Relaxed crystal structures

Tl2TaNb2S6 (R32), relaxed in r2SCAN+rVV10:
{"group": "R32", "cell": {"a": 5.835, "c": 24.08}, "sites": [["Tl", "6c", 0, 0, 0.167], ["Ta", "3a", 0, 0, 0], ["Nb", "6c", 0, 0, 0.3332], ["S", "18f", 0.0005, 0.3359, 0.7307]]}

Ba2TaNbO6 (Fm-3m), relaxed in r2SCAN+rVV10:
{"group": "Fm-3m", "cell": {"a": 8.173}, "sites": [["Ba", "8c", 0.25, 0.25, 0.25], ["Ta", "4b", 0.5, 0.5, 0.5], ["Nb", "4a", 0, 0, 0], ["O", "24e", 0.2523, 0, 0]]}

Ba2TiNbO6 (Fm-3m), relaxed in r2SCAN+rVV10:
{"group": "Fm-3m", "cell": {"a": 8.074}, "sites": [["Ba", "8c", 0.25, 0.25, 0.25], ["Ti", "4b", 0.5, 0.5, 0.5], ["Nb", "4a", 0, 0, 0], ["O", "24e", 0.2509, 0, 0]]}

Ca2TiNbO6 (P21/c), relaxed in r2SCAN+rVV10:
{"group": "P2_1/n", "cell": {"a": 5.419, "b": 5.536, "c": 7.74, "beta": 89.9}, "sites": [["Ca", "4e", 0.9911, 0.0466, 0.2494], ["Ti", "2c", 0, 0.5, 0], ["Nb", "2b", 0.5, 0, 0], ["O", "4e", 0.0814, 0.4776, 0.2482], ["O", "4e", 0.7051, 0.2955, 0.0428], ["O", "4e", 0.7019, 0.293, 0.4578]]}

Li2NbMoO6 (R3), relaxed in r2SCAN:
{"group": "R3", "cell": {"a": 5.118, "c": 13.735}, "sites": [["Li", "3a", 0, 0, 0.285], ["Li", "3a", 0, 0, 0.7842], ["Nb", "3a", 0, 0, 0.0016], ["Mo", "3a", 0, 0, 0.5001], ["O", "9b", 0.0498, 0.3444, 0.0728], ["O", "9b", 0.6644, 0.9533, 0.5717]]}

Ca2Nb2O6F (I4122), relaxed in r2SCAN:
{"group": "I4_122", "cell": {"a": 7.377, "c": 10.394}, "sites": [["Ca", "8f", 0.991, 0.25, 0.125], ["Nb", "8f", 0.51, 0.25, 0.125], ["O", "8c", 0, 0, 0.2947], ["O", "8d", 0.3214, 0.3214, 0], ["O", "8e", 0.2779, 0.7221, 0], ["F", "4a", 0, 0, 0]]}

Na3CaNb4O12 (Pm), relaxed in r2SCAN+rVV10:
{"group": "Pm", "cell": {"a": 5.531, "b": 7.79, "c": 5.452, "beta": 90.3}, "sites": [["Ca", "1a", 0.0448, 0, 0.9928], ["Na", "1a", 0.5321, 0, 0.5056], ["Na", "1b", 0.4693, 0.5, 0.4947], ["Na", "1b", 0.9748, 0.5, 0.0026], ["Nb", "2c", 0.5036, 0.2521, 0.0006], ["Nb", "2c", 0, 0.2521, 0.498], ["O", "1a", 0.4878, 0, 0.0726], ["O", "1a", 0.9763, 0, 0.4224], ["O", "1b", 0.0235, 0.5, 0.5687], ["O", "1b", 0.5109, 0.5, 0.9256], ["O", "2c", 0.2847, 0.2053, 0.713], ["O", "2c", 0.7948, 0.2114, 0.7968], ["O", "2c", 0.707, 0.2895, 0.2939], ["O", "2c", 0.2043, 0.2783, 0.2033]]}

NaYTiNbO6 (P21), relaxed in r2SCAN+rVV10:
{"group": "P2_1", "cell": {"a": 5.351, "b": 5.5, "c": 7.806, "beta": 90.05}, "sites": [["Y", "2a", 0.7374, 0.06, -0.0003], ["Na", "2a", 0.7518, 0.9697, 0.4993], ["Ti", "2a", 0.7571, 0.5031, 0.7447], ["Nb", "2a", 0.2423, 0.002, 0.737], ["O", "2a", 0.8506, 0.467, 0.9997], ["O", "2a", 0.6801, 0.5244, 0.5027], ["O", "2a", 0.4541, 0.2911, 0.8126], ["O", "2a", 0.0614, 0.6888, 0.7212], ["O", "2a", 0.9362, 0.1906, 0.7213], ["O", "2a", 0.5456, 0.7913, 0.8128]]}

Ca2ZrNbO6 (P21/c), relaxed in r2SCAN+rVV10:
{"group": "P2_1/n", "cell": {"a": 5.545, "b": 5.687, "c": 7.914, "beta": 90.5}, "sites": [["Ca", "4e", 0.9867, 0.0569, 0.2519], ["Zr", "2c", 0, 0.5, 0], ["Nb", "2b", 0.5, 0, 0], ["O", "4e", 0.1024, 0.4692, 0.2545], ["O", "4e", 0.6958, 0.2974, 0.0557], ["O", "4e", 0.7004, 0.3046, 0.4489]]}

Ca2TiNbO6 (R-3), relaxed in r2SCAN+rVV10:
{"group": "R-3", "cell": {"a": 5.513, "c": 13.348}, "sites": [["Ca", "6c", 0, 0, 0.2488], ["Ti", "3a", 0, 0, 0], ["Nb", "3b", 0, 0, 0.5], ["O", "18f", 0.0027, 0.4267, 0.7496]]}
